Relaxed structures: Pmc21 AlInN2(100) [wurtzite (11-20)] on P31c Ge3N4(10-10)

3 cells of AlInN2(100) on 2 of Ge3N4(10-10), with [010] along [0001]; the film is strained by +3.0% and +1.9% in the plane and −1.4% along its normal. The learned potential PET-MAD placed the film on the substrate, for up to three pairs of terminations. DFT then relaxed up to 6 Å on each side of the interface, with the rest of the substrate held and the rest of the film rigid, and the same atoms of each slab alone.

The interface (36 Al, 72 Ge, 36 In and 168 N atoms), relaxed in r2SCAN+rVV10:
312
Lattice="5.9356 0 0 0 16.4147 0 0 0 53.76" pbc="T T F"
Ge 5.858 0.799 7.16
Ge 5.858 9.007 7.16
N 1.714 1.063 7.306
N 1.714 9.271 7.306
N 2.252 4.078 7.515
N 2.252 12.286 7.515
N 0.108 7.285 7.742
N 0.108 15.492 7.742
N 4.511 1.734 7.79
N 4.511 9.942 7.79
Ge 2.747 2.467 7.854
Ge 2.747 10.674 7.854
N 3.145 6.63 8.132
N 3.145 14.837 8.132
Ge 1.814 7.738 8.402
Ge 1.814 15.945 8.402
Ge 2.812 4.948 8.978
Ge 4.748 6.827 8.964
Ge 2.812 13.155 8.978
Ge 4.748 15.034 8.964
Ge 4.685 1.698 9.703
N 4.598 5.161 9.69
Ge 4.685 9.905 9.703
N 4.598 13.368 9.69
N 3.068 2.528 9.804
N 3.068 10.736 9.804
N 1.698 0.004 10.176
N 0.208 2.604 10.211
N 1.698 8.212 10.176
N 4.726 8.18 10.211
N 0.208 10.812 10.211
N 4.726 16.387 10.211
N 1.564 5.278 10.354
N 1.564 13.486 10.354
Ge 5.91 4.372 10.691
Ge 5.91 12.579 10.691
Ge 1.727 1.727 10.757
Ge 1.727 9.935 10.757
Ge 1.751 6.816 11.339
Ge 1.751 15.023 11.339
Ge 4.731 7.851 11.983
Ge 4.731 16.058 11.983
N 0.26 6.886 12.4
N 3.227 6.915 12.417
N 0.26 15.093 12.4
N 3.227 15.122 12.417
N 5.563 4.104 12.514
N 5.563 12.311 12.514
N 1.616 1.777 12.586
N 1.616 9.984 12.586
N 4.583 1.226 12.905
N 4.583 9.433 12.905
Ge 5.935 2.436 13.194
Ge 5.935 10.643 13.194
Ge 5.935 5.526 13.619
Ge 5.935 13.734 13.619
Ge 2.967 1.423 13.779
Ge 2.967 9.63 13.779
Ge 2.967 6.54 14.204
Ge 2.967 14.747 14.204
N 1.616 5.329 14.494
N 1.616 13.537 14.494
N 4.583 5.88 14.812
N 4.583 14.088 14.812
N 2.595 0 14.884
N 2.595 8.207 14.884
N 0.26 2.811 14.981
N 3.227 2.782 14.998
N 0.26 11.019 14.981
N 3.227 10.99 14.998
Ge 1.762 3.767 15.452
Ge 1.762 11.975 15.452
Ge 4.73 2.712 16.061
Ge 4.73 10.92 16.061
Ge 4.73 5.831 16.644
Ge 4.73 14.039 16.644
Ge 2.967 0.245 16.668
Ge 2.967 8.452 16.668
N 4.583 1.101 16.935
N 4.583 9.309 16.935
N 3.227 6.717 17.236
N 3.227 14.925 17.236
N 1.767 4.104 17.253
N 4.735 4.104 17.253
N 0.26 6.717 17.27
N 1.767 12.311 17.253
N 4.735 12.311 17.253
N 0.26 14.925 17.27
N 1.616 1.101 17.571
N 1.616 9.309 17.571
Ge 5.935 0.245 17.838
Ge 5.935 8.452 17.838
Ge 1.762 5.831 17.862
Ge 1.762 14.039 17.862
Ge 1.762 2.712 18.445
Ge 1.762 10.92 18.445
Ge 4.73 3.767 19.054
Ge 4.73 11.975 19.054
N 0.26 2.782 19.508
N 3.227 2.811 19.525
N 0.26 10.99 19.508
N 3.227 11.019 19.525
N 5.563 0 19.622
N 5.563 8.207 19.622
N 1.616 5.88 19.694
N 1.616 14.088 19.694
N 4.583 5.329 20.012
N 4.583 13.537 20.012
Ge 5.935 6.54 20.302
Ge 5.935 14.747 20.302
Ge 5.935 1.423 20.727
Ge 5.935 9.63 20.727
Ge 2.967 5.526 20.887
Ge 2.967 13.734 20.887
Ge 2.967 2.436 21.312
Ge 2.967 10.643 21.312
N 1.616 1.226 21.601
N 1.616 9.433 21.601
N 4.583 1.777 21.919
N 4.583 9.984 21.919
N 2.595 4.104 21.991
N 2.595 12.311 21.991
N 0.26 6.915 22.089
N 3.227 6.886 22.106
N 0.26 15.122 22.089
N 3.227 15.093 22.106
Ge 1.761 7.867 22.559
Ge 1.765 16.077 22.562
Ge 4.731 6.822 23.151
Ge 4.728 15.008 23.168
Ge 4.764 1.756 23.741
Ge 4.725 9.965 23.744
Ge 2.971 4.379 23.781
Ge 2.886 12.578 23.813
N 4.587 5.238 24.075
N 4.5 13.464 24.162
N 4.79 0.013 24.306
N 3.256 2.635 24.318
N 1.749 8.226 24.337
N 4.717 8.226 24.307
N 0.293 2.643 24.357
N 3.22 10.846 24.365
N 0.21 10.897 24.393
N 1.82 16.386 24.357
N 1.615 5.25 24.681
Ge 1.795 1.728 24.908
Ge 1.704 9.964 24.91
N 1.56 13.325 24.93
Ge 0.01 4.373 24.996
Ge 5.756 12.536 25.216
Ge 1.819 6.842 25.585
Ge 1.818 15.02 25.636
Ge 4.656 7.805 26.081
Ge 4.933 16.042 26.076
N 3.215 6.992 26.709
N 0.383 7.167 26.719
N 1.897 10.09 26.739
N 1.768 1.781 26.757
N 5.655 4.161 26.771
N 0.412 15.217 26.75
N 3.291 15.337 26.757
N 4.956 12.229 26.923
N 4.737 1.176 27.096
N 4.857 9.305 27.155
Ge 3.734 10.752 27.279
Ge 0.091 2.483 27.388
Ge 3.029 0.672 27.598
Ge 0.683 8.88 27.607
In 0.782 11.755 28.449
In 0.418 5.344 28.489
In 3.341 13.599 28.549
In 3.027 7.489 28.832
N 3.033 11.405 28.847
In 2.68 3.25 28.898
In 0.679 15.775 28.867
N 0.593 3.029 29.047
N 2.539 5.401 29.203
N 1.217 13.742 29.226
N 2.599 0.397 29.282
N 1.135 8.489 29.256
N 5.458 6.019 30.34
N 4.079 8.691 30.322
N 5.621 11.472 30.343
N 5.553 0.456 30.403
Al 3.902 10.625 30.384
N 4.217 14.255 30.381
Al 5.702 2.351 30.537
N 4.021 3.233 30.523
Al 5.804 7.91 30.5
Al 3.831 16.127 30.537
Al 3.792 5.145 30.607
Al 5.894 13.354 30.593
In 0.798 5.158 31.96
In 2.885 7.931 32.026
In 0.831 10.59 31.966
N 2.988 11.122 32.017
In 2.927 13.345 31.967
N 2.936 0.174 32.142
In 2.827 2.359 32.093
N 0.721 2.922 32.089
N 0.744 8.388 32.124
In 0.818 16.067 32.06
N 2.914 5.714 32.166
N 0.806 13.875 32.179
N 5.61 0.443 33.685
Al 5.758 2.353 33.684
N 4.038 3.204 33.683
Al 3.875 5.115 33.684
N 5.61 5.914 33.685
Al 5.758 7.824 33.684
N 4.038 8.676 33.683
Al 3.875 10.587 33.684
N 5.61 11.386 33.685
Al 5.758 13.296 33.684
N 4.038 14.147 33.683
Al 3.875 16.058 33.684
N 2.954 0.184 35.304
In 2.871 2.394 35.303
N 0.735 2.887 35.304
In 0.823 5.096 35.305
N 2.954 5.656 35.304
In 2.871 7.865 35.303
N 0.735 8.358 35.304
In 0.823 10.568 35.305
N 2.954 11.127 35.304
In 2.871 13.337 35.303
N 0.735 13.83 35.304
In 0.823 16.04 35.305
N 5.61 0.443 36.925
Al 5.758 2.353 36.924
N 4.038 3.204 36.924
Al 3.875 5.115 36.925
N 5.61 5.914 36.925
Al 5.758 7.824 36.924
N 4.038 8.676 36.924
Al 3.875 10.587 36.925
N 5.61 11.386 36.925
Al 5.758 13.296 36.924
N 4.038 14.147 36.924
Al 3.875 16.058 36.925
N 2.954 0.184 38.545
In 2.871 2.394 38.544
N 0.735 2.887 38.544
In 0.823 5.096 38.545
N 2.954 5.656 38.545
In 2.871 7.865 38.544
N 0.735 8.358 38.544
In 0.823 10.568 38.545
N 2.954 11.127 38.545
In 2.871 13.337 38.544
N 0.735 13.83 38.544
In 0.823 16.04 38.545
N 5.61 0.443 40.166
Al 5.758 2.353 40.165
N 4.038 3.204 40.164
Al 3.875 5.115 40.165
N 5.61 5.914 40.166
Al 5.758 7.824 40.165
N 4.038 8.676 40.164
Al 3.875 10.587 40.165
N 5.61 11.386 40.166
Al 5.758 13.296 40.165
N 4.038 14.147 40.164
Al 3.875 16.058 40.165
N 2.954 0.184 41.785
In 2.871 2.394 41.784
N 0.735 2.887 41.785
In 0.823 5.096 41.786
N 2.954 5.656 41.785
In 2.871 7.865 41.784
N 0.735 8.358 41.785
In 0.823 10.568 41.786
N 2.954 11.127 41.785
In 2.871 13.337 41.784
N 0.735 13.83 41.785
In 0.823 16.04 41.786
N 5.617 0.448 43.415
Al 5.745 2.363 43.369
N 4.014 3.189 43.417
Al 3.883 5.108 43.367
N 5.617 5.92 43.415
Al 5.745 7.834 43.369
N 4.014 8.661 43.417
Al 3.883 10.579 43.367
N 5.617 11.391 43.415
Al 5.745 13.306 43.369
N 4.014 14.132 43.417
Al 3.883 16.051 43.367
N 2.947 0.206 44.989
N 0.745 2.939 44.989
N 2.947 5.678 44.989
N 0.745 8.411 44.989
N 2.947 11.149 44.989
N 0.745 13.882 44.989
In 2.838 2.411 45.112
In 0.853 5.144 45.112
In 2.838 7.883 45.112
In 0.853 10.616 45.112
In 2.838 13.354 45.112
In 0.853 16.088 45.112
Al 5.528 2.31 46.326
Al 4.099 5.045 46.327
Al 5.528 7.782 46.326
Al 4.099 10.517 46.327
Al 5.528 13.254 46.326
Al 4.099 15.989 46.327
N 5.577 0.55 46.62
N 4.05 3.286 46.62
N 5.577 6.021 46.62
N 4.05 8.757 46.62
N 5.577 11.493 46.62
N 4.05 14.229 46.62

The strained slab of Pmc21 AlInN2(100) [wurtzite (11-20)] alone (36 Al, 36 In and 72 N atoms), relaxed in r2SCAN+rVV10:
144
Lattice="5.9356 0 0 0 16.4147 0 0 0 30.72" pbc="T T F"
N 2.904 0.233 6.515
In 2.774 2.298 6.534
N 0.798 2.969 6.517
In 0.928 5.034 6.532
N 2.905 5.704 6.514
In 2.774 7.769 6.534
N 0.798 8.441 6.517
In 0.928 10.506 6.532
N 2.905 11.176 6.514
In 2.774 13.241 6.534
N 0.798 13.912 6.517
In 0.928 15.977 6.532
N 5.588 0.478 7.989
Al 5.77 2.386 8.011
N 4.05 3.214 7.99
Al 3.867 5.123 8.01
N 5.588 5.949 7.989
Al 5.77 7.857 8.011
N 4.05 8.686 7.99
Al 3.867 10.595 8.01
N 5.588 11.421 7.989
Al 5.77 13.329 8.011
N 4.05 14.158 7.989
Al 3.867 16.066 8.01
In 0.824 5.109 9.648
In 0.824 10.58 9.648
In 0.824 16.052 9.648
N 2.965 0.169 9.672
In 2.878 2.382 9.652
N 0.735 2.896 9.676
N 2.965 5.641 9.672
In 2.878 7.854 9.652
N 0.735 8.368 9.676
N 2.965 11.112 9.672
In 2.878 13.326 9.652
N 0.735 13.839 9.676
N 5.609 0.436 11.273
Al 5.757 2.347 11.272
N 4.037 3.198 11.271
Al 3.874 5.109 11.272
N 5.609 5.908 11.273
Al 5.757 7.818 11.272
N 4.037 8.67 11.271
Al 3.874 10.581 11.272
N 5.609 11.38 11.273
Al 5.757 13.29 11.272
N 4.037 14.141 11.271
Al 3.874 16.052 11.272
N 2.953 0.178 12.892
In 2.87 2.388 12.891
N 0.734 2.881 12.892
In 0.822 5.09 12.893
N 2.953 5.65 12.892
In 2.87 7.859 12.891
N 0.734 8.352 12.892
In 0.822 10.562 12.893
N 2.953 11.121 12.892
In 2.87 13.331 12.891
N 0.734 13.824 12.892
In 0.822 16.034 12.893
N 5.609 0.436 14.513
Al 5.757 2.347 14.512
N 4.037 3.198 14.512
Al 3.874 5.109 14.512
N 5.609 5.908 14.513
Al 5.757 7.818 14.512
N 4.037 8.67 14.512
Al 3.874 10.581 14.512
N 5.609 11.38 14.513
Al 5.757 13.29 14.512
N 4.037 14.141 14.512
Al 3.874 16.052 14.512
N 2.953 0.178 16.133
In 2.87 2.388 16.132
N 0.734 2.881 16.132
In 0.822 5.09 16.134
N 2.953 5.65 16.133
In 2.87 7.859 16.132
N 0.734 8.352 16.132
In 0.822 10.562 16.134
N 2.953 11.121 16.133
In 2.87 13.331 16.132
N 0.734 13.824 16.132
In 0.822 16.034 16.134
N 5.609 0.436 17.754
Al 5.757 2.347 17.753
N 4.037 3.198 17.753
Al 3.874 5.109 17.753
N 5.609 5.908 17.754
Al 5.757 7.818 17.753
N 4.037 8.67 17.753
Al 3.874 10.581 17.753
N 5.609 11.38 17.754
Al 5.757 13.29 17.753
N 4.037 14.141 17.753
Al 3.874 16.052 17.753
N 2.953 0.178 19.374
In 2.87 2.388 19.372
N 0.734 2.881 19.373
In 0.822 5.09 19.374
N 2.953 5.65 19.374
In 2.87 7.859 19.372
N 0.734 8.352 19.373
In 0.822 10.562 19.374
N 2.953 11.121 19.374
In 2.87 13.331 19.372
N 0.734 13.824 19.373
In 0.822 16.034 19.374
N 5.616 0.442 21.003
Al 5.743 2.357 20.957
N 4.013 3.183 21.005
Al 3.882 5.102 20.955
N 5.616 5.914 21.003
Al 5.743 7.828 20.957
N 4.013 8.655 21.005
Al 3.882 10.573 20.955
N 5.616 11.385 21.003
Al 5.743 13.3 20.957
N 4.013 14.126 21.005
Al 3.882 16.045 20.955
N 2.946 0.2 22.578
N 0.744 2.933 22.577
N 2.946 5.671 22.578
N 0.744 8.405 22.577
N 2.946 11.143 22.578
N 0.744 13.876 22.577
In 2.837 2.405 22.701
In 0.852 5.138 22.701
In 2.837 7.877 22.701
In 0.852 10.61 22.701
In 2.837 13.348 22.701
In 0.852 16.082 22.701
Al 5.527 2.304 23.914
Al 4.098 5.039 23.915
Al 5.527 7.776 23.914
Al 4.098 10.511 23.915
Al 5.527 13.248 23.914
Al 4.098 15.982 23.915
N 5.576 0.544 24.208
N 4.049 3.28 24.208
N 5.576 6.015 24.208
N 4.049 8.751 24.208
N 5.576 11.487 24.208
N 4.049 14.223 24.208

The interface (36 Al, 72 Ge, 36 In and 168 N atoms), relaxed in r2SCAN+rVV10:
312
Lattice="5.9356 0 0 0 16.4147 0 0 0 53.76" pbc="T T F"
Ge 5.858 0.799 7.147
Ge 5.858 9.007 7.147
N 1.714 1.063 7.293
N 1.714 9.271 7.293
N 2.252 4.078 7.502
N 2.252 12.286 7.502
N 0.108 7.285 7.729
N 0.108 15.492 7.729
N 4.511 1.734 7.777
Ge 2.747 2.467 7.841
N 4.511 9.942 7.777
Ge 2.747 10.674 7.841
N 3.145 6.63 8.119
N 3.145 14.837 8.119
Ge 1.814 7.738 8.389
Ge 1.814 15.945 8.389
Ge 2.812 4.948 8.965
Ge 4.748 6.827 8.951
Ge 2.812 13.155 8.965
Ge 4.748 15.034 8.951
Ge 4.685 1.698 9.69
N 4.598 5.161 9.677
Ge 4.685 9.905 9.69
N 4.598 13.368 9.677
N 3.068 2.528 9.791
N 3.068 10.736 9.791
N 1.698 0.004 10.163
N 0.208 2.604 10.198
N 1.698 8.212 10.163
N 4.726 8.18 10.198
N 0.208 10.812 10.198
N 4.726 16.387 10.198
N 1.564 5.278 10.341
N 1.564 13.486 10.341
Ge 1.727 1.727 10.744
Ge 5.91 4.372 10.678
Ge 1.727 9.935 10.744
Ge 5.91 12.579 10.678
Ge 1.751 6.816 11.326
Ge 1.751 15.023 11.326
Ge 4.731 7.851 11.97
Ge 4.731 16.058 11.97
N 0.26 6.886 12.387
N 3.227 6.915 12.404
N 0.26 15.093 12.387
N 3.227 15.122 12.404
N 5.563 4.104 12.501
N 5.563 12.311 12.501
N 1.616 1.777 12.573
N 1.616 9.984 12.573
N 4.583 1.226 12.892
N 4.583 9.433 12.892
Ge 5.935 2.436 13.181
Ge 5.935 10.643 13.181
Ge 5.935 5.526 13.606
Ge 5.935 13.734 13.606
Ge 2.967 1.423 13.766
Ge 2.967 9.63 13.766
Ge 2.967 6.54 14.191
Ge 2.967 14.747 14.191
N 1.616 5.329 14.481
N 1.616 13.537 14.481
N 4.583 5.88 14.799
N 4.583 14.088 14.799
N 2.595 0 14.871
N 2.595 8.207 14.871
N 0.26 2.811 14.968
N 3.227 2.782 14.985
N 0.26 11.019 14.968
N 3.227 10.99 14.985
Ge 1.762 3.767 15.439
Ge 1.762 11.975 15.439
Ge 4.73 2.712 16.048
Ge 4.73 10.92 16.048
Ge 4.73 5.831 16.631
Ge 4.73 14.039 16.631
Ge 2.967 0.245 16.655
Ge 2.967 8.452 16.655
N 4.583 1.101 16.922
N 4.583 9.309 16.922
N 1.767 4.104 17.24
N 4.735 4.104 17.24
N 3.227 6.717 17.223
N 1.767 12.311 17.24
N 4.735 12.311 17.24
N 3.227 14.925 17.223
N 0.26 6.717 17.257
N 0.26 14.925 17.257
N 1.616 1.101 17.558
N 1.616 9.309 17.558
Ge 5.935 0.245 17.825
Ge 1.762 5.831 17.849
Ge 5.935 8.452 17.825
Ge 1.762 14.039 17.849
Ge 1.762 2.712 18.432
Ge 1.762 10.92 18.432
Ge 4.73 3.767 19.041
Ge 4.73 11.975 19.041
N 0.26 2.782 19.495
N 3.227 2.811 19.512
N 0.26 10.99 19.495
N 3.227 11.019 19.512
N 5.563 0 19.609
N 5.563 8.207 19.609
N 1.616 5.88 19.681
N 1.616 14.088 19.681
N 4.583 5.329 19.999
N 4.583 13.537 19.999
Ge 5.935 6.54 20.289
Ge 5.935 14.747 20.289
Ge 5.935 1.423 20.713
Ge 5.935 9.63 20.713
Ge 2.967 5.526 20.874
Ge 2.967 13.734 20.874
Ge 2.967 2.436 21.299
Ge 2.967 10.643 21.299
N 1.616 1.226 21.588
N 1.616 9.433 21.588
N 4.583 1.777 21.907
N 4.583 9.984 21.907
N 2.595 4.104 21.978
N 2.595 12.311 21.978
N 0.26 6.915 22.076
N 3.227 6.886 22.093
N 0.26 15.122 22.076
N 3.227 15.093 22.093
Ge 1.762 7.87 22.529
Ge 1.761 16.039 22.529
Ge 4.722 6.907 23.125
Ge 4.731 14.986 23.205
Ge 4.626 1.689 23.719
Ge 2.923 4.402 23.752
Ge 4.785 10.039 23.768
Ge 2.972 12.575 23.808
N 4.505 5.321 24.04
N 3.151 2.636 24.238
N 4.586 13.423 24.162
N 1.795 8.186 24.301
N 4.836 8.266 24.319
N 3.216 10.823 24.295
N 1.732 16.39 24.308
N 4.649 16.408 24.388
N 0.05 2.638 24.535
N 0.217 10.938 24.561
Ge 1.675 1.727 24.696
N 1.56 5.189 24.704
N 1.715 13.43 24.842
Ge 1.736 9.947 24.854
Ge 5.786 4.568 25.08
Ge 5.932 12.806 25.394
Ge 1.835 6.794 25.541
Ge 1.683 15.082 25.657
Ge 4.952 7.732 26.073
Ge 4.734 15.93 26.207
N 0.068 14.718 26.383
N 1.512 1.845 26.496
Ge 5.716 2.507 26.59
N 3.31 7.017 26.574
N 5.109 4.145 26.725
N 1.701 9.776 26.676
N 0.464 6.923 26.757
N 2.979 15.685 26.994
N 5.728 12.162 27.122
N 4.688 1.151 27.162
N 4.667 9.147 27.247
Ge 0.068 10.39 27.324
Ge 2.869 1.202 27.444
Ge 2.902 8.623 27.401
Al 0.739 6.829 28.687
Al 0.597 12.513 28.843
N 2.259 13.241 28.889
Al 2.451 15.021 28.864
N 2.504 2.188 28.991
N 1.144 5.09 29.012
N 2.228 8.065 29.032
N 0.952 16.058 29.005
Al 2.569 4.072 29.14
N 0.577 10.6 29.104
Al 0.849 1.337 29.375
Al 2.065 9.785 29.644
In 5.714 4.286 30.401
In 3.489 6.879 30.392
N 5.629 7.387 30.387
In 3.506 12.54 30.384
In 5.658 15.11 30.424
In 5.335 9.575 30.53
N 5.624 12.963 30.509
N 3.519 15.614 30.477
In 3.695 1.342 30.61
N 5.72 2.081 30.638
N 3.599 4.684 30.553
N 3.384 10.331 30.722
N 2.427 2.27 32.111
N 0.857 4.995 32.149
Al 0.66 6.888 32.089
N 2.389 7.73 32.09
N 0.771 10.421 32.076
Al 0.644 12.387 32.089
N 2.37 13.204 32.145
Al 2.548 15.099 32.124
N 0.836 15.953 32.146
Al 0.713 1.429 32.217
Al 2.581 4.181 32.163
Al 2.503 9.649 32.271
In 3.558 1.463 33.754
N 5.694 1.956 33.754
In 5.606 4.165 33.756
N 3.476 4.725 33.755
In 3.558 6.934 33.754
N 5.694 7.427 33.754
In 5.606 9.637 33.756
N 3.476 10.197 33.755
In 3.558 12.406 33.754
N 5.694 12.899 33.754
In 5.606 15.108 33.756
N 3.476 15.668 33.755
Al 0.672 1.422 35.375
N 2.391 2.273 35.375
Al 2.555 4.184 35.375
N 0.819 4.983 35.376
Al 0.672 6.893 35.375
N 2.391 7.745 35.375
Al 2.555 9.655 35.375
N 0.819 10.455 35.376
Al 0.672 12.365 35.375
N 2.391 13.216 35.375
Al 2.555 15.127 35.375
N 0.819 15.926 35.376
In 3.558 1.463 36.995
N 5.694 1.956 36.995
In 5.606 4.165 36.996
N 3.476 4.725 36.996
In 3.558 6.934 36.995
N 5.694 7.427 36.995
In 5.606 9.637 36.996
N 3.476 10.197 36.996
In 3.558 12.406 36.995
N 5.694 12.899 36.995
In 5.606 15.108 36.996
N 3.476 15.668 36.996
Al 0.672 1.422 38.616
N 2.391 2.273 38.615
Al 2.555 4.184 38.616
N 0.819 4.983 38.617
Al 0.672 6.893 38.616
N 2.391 7.745 38.615
Al 2.555 9.655 38.616
N 0.819 10.455 38.617
Al 0.672 12.365 38.616
N 2.391 13.216 38.615
Al 2.555 15.127 38.616
N 0.819 15.926 38.617
In 3.558 1.463 40.235
N 5.694 1.956 40.236
In 5.606 4.165 40.237
N 3.476 4.725 40.236
In 3.558 6.934 40.235
N 5.694 7.427 40.236
In 5.606 9.637 40.237
N 3.476 10.197 40.236
In 3.558 12.406 40.235
N 5.694 12.899 40.236
In 5.606 15.108 40.237
N 3.476 15.668 40.236
Al 0.672 1.422 41.856
N 2.391 2.273 41.856
Al 2.555 4.184 41.856
N 0.819 4.983 41.857
Al 0.672 6.893 41.856
N 2.391 7.745 41.856
Al 2.555 9.655 41.856
N 0.819 10.455 41.857
Al 0.672 12.365 41.856
N 2.391 13.216 41.856
Al 2.555 15.127 41.856
N 0.819 15.926 41.857
In 3.553 1.457 43.461
N 5.694 1.971 43.46
In 5.603 4.184 43.47
N 3.463 4.714 43.465
In 3.553 6.929 43.461
N 5.694 7.442 43.46
In 5.603 9.655 43.47
N 3.463 10.186 43.465
In 3.553 12.4 43.461
N 5.694 12.914 43.46
In 5.603 15.127 43.47
N 3.463 15.657 43.465
Al 0.666 1.46 45.114
N 2.387 2.284 45.135
Al 2.555 4.196 45.116
N 0.835 5.021 45.137
Al 0.666 6.931 45.114
N 2.387 7.756 45.135
Al 2.555 9.667 45.116
N 0.835 10.493 45.137
Al 0.666 12.403 45.114
N 2.387 13.227 45.135
Al 2.555 15.139 45.116
N 0.835 15.964 45.137
In 3.677 1.369 46.571
N 5.644 2.054 46.611
In 5.479 4.108 46.576
N 3.509 4.786 46.617
In 3.677 6.841 46.571
N 5.644 7.525 46.611
In 5.479 9.579 46.576
N 3.509 10.258 46.617
In 3.677 12.313 46.571
N 5.644 12.997 46.611
In 5.479 15.051 46.576
N 3.509 15.729 46.617

The strained slab of Pmc21 AlInN2(100) [wurtzite (11-20)] alone (36 Al, 36 In and 72 N atoms), relaxed in r2SCAN+rVV10:
144
Lattice="5.9356 0 0 0 16.4147 0 0 0 30.72" pbc="T T F"
N 2.38 2.334 6.499
N 0.846 5.069 6.5
N 2.38 7.805 6.499
N 0.846 10.54 6.5
N 2.38 13.277 6.499
N 0.846 16.012 6.5
Al 0.9 1.359 6.792
Al 2.326 4.095 6.793
Al 0.9 6.831 6.792
Al 2.326 9.567 6.793
Al 0.9 12.303 6.792
Al 2.326 15.038 6.793
In 3.588 1.465 8.018
In 5.574 4.2 8.02
In 3.588 6.937 8.018
In 5.574 9.672 8.02
In 3.588 12.408 8.018
In 5.574 15.143 8.02
N 5.687 1.995 8.138
N 3.476 4.733 8.138
N 5.687 7.467 8.139
N 3.476 10.204 8.138
N 5.687 12.938 8.139
N 3.476 15.676 8.138
N 2.411 2.255 9.712
N 0.814 4.983 9.716
N 2.41 7.727 9.712
N 0.814 10.455 9.716
N 2.41 13.198 9.712
N 0.814 15.926 9.716
Al 0.685 1.425 9.757
Al 2.543 4.171 9.761
Al 0.685 6.897 9.757
Al 2.543 9.642 9.761
Al 0.685 12.368 9.757
Al 2.543 15.114 9.761
In 3.557 1.458 11.345
N 5.693 1.951 11.346
In 5.605 4.16 11.347
N 3.474 4.72 11.347
In 3.557 6.929 11.345
N 5.693 7.422 11.346
In 5.605 9.632 11.347
N 3.474 10.191 11.347
In 3.557 12.401 11.345
N 5.693 12.894 11.346
In 5.605 15.104 11.347
N 3.474 15.663 11.347
Al 0.67 1.417 12.966
N 2.389 2.268 12.966
Al 2.553 4.179 12.967
N 0.818 4.978 12.967
Al 0.67 6.888 12.966
N 2.389 7.74 12.966
Al 2.553 9.65 12.967
N 0.818 10.45 12.967
Al 0.67 12.36 12.966
N 2.389 13.211 12.966
Al 2.553 15.122 12.967
N 0.818 15.921 12.967
In 3.557 1.458 14.586
N 5.693 1.951 14.586
In 5.605 4.16 14.588
N 3.474 4.72 14.587
In 3.557 6.929 14.586
N 5.693 7.422 14.586
In 5.605 9.632 14.588
N 3.474 10.191 14.587
In 3.557 12.401 14.586
N 5.693 12.894 14.586
In 5.605 15.104 14.588
N 3.474 15.663 14.587
Al 0.67 1.417 16.207
N 2.389 2.268 16.207
Al 2.553 4.179 16.207
N 0.818 4.978 16.208
Al 0.67 6.888 16.207
N 2.389 7.74 16.207
Al 2.553 9.65 16.207
N 0.818 10.45 16.208
Al 0.67 12.36 16.207
N 2.389 13.211 16.207
Al 2.553 15.122 16.207
N 0.818 15.921 16.208
In 3.557 1.458 17.827
N 5.693 1.951 17.827
In 5.605 4.16 17.828
N 3.474 4.72 17.828
In 3.557 6.929 17.827
N 5.693 7.422 17.827
In 5.605 9.632 17.828
N 3.474 10.191 17.828
In 3.557 12.401 17.827
N 5.693 12.894 17.827
In 5.605 15.104 17.828
N 3.474 15.663 17.828
Al 0.67 1.417 19.448
N 2.389 2.268 19.447
Al 2.553 4.179 19.448
N 0.818 4.978 19.448
Al 0.67 6.888 19.448
N 2.389 7.74 19.447
Al 2.553 9.65 19.448
N 0.818 10.45 19.448
Al 0.67 12.36 19.448
N 2.389 13.211 19.447
Al 2.553 15.122 19.448
N 0.818 15.921 19.448
In 3.551 1.452 21.052
N 5.693 1.966 21.052
In 5.601 4.179 21.062
N 3.462 4.709 21.056
In 3.551 6.924 21.052
N 5.693 7.437 21.052
In 5.601 9.65 21.062
N 3.462 10.181 21.056
In 3.551 12.395 21.052
N 5.693 12.909 21.052
In 5.601 15.122 21.062
N 3.462 15.652 21.056
Al 0.664 1.454 22.705
N 2.385 2.279 22.726
Al 2.554 4.191 22.707
N 0.833 5.016 22.729
Al 0.664 6.926 22.705
N 2.385 7.751 22.726
Al 2.554 9.662 22.707
N 0.833 10.488 22.729
Al 0.664 12.398 22.705
N 2.385 13.222 22.726
Al 2.554 15.134 22.707
N 0.833 15.959 22.729
In 3.675 1.365 24.162
N 5.643 2.049 24.202
In 5.478 4.103 24.168
N 3.507 4.781 24.209
In 3.675 6.836 24.162
N 5.643 7.52 24.202
In 5.478 9.574 24.168
N 3.507 10.253 24.209
In 3.675 12.308 24.162
N 5.643 12.992 24.202
In 5.478 15.046 24.168
N 3.507 15.724 24.209
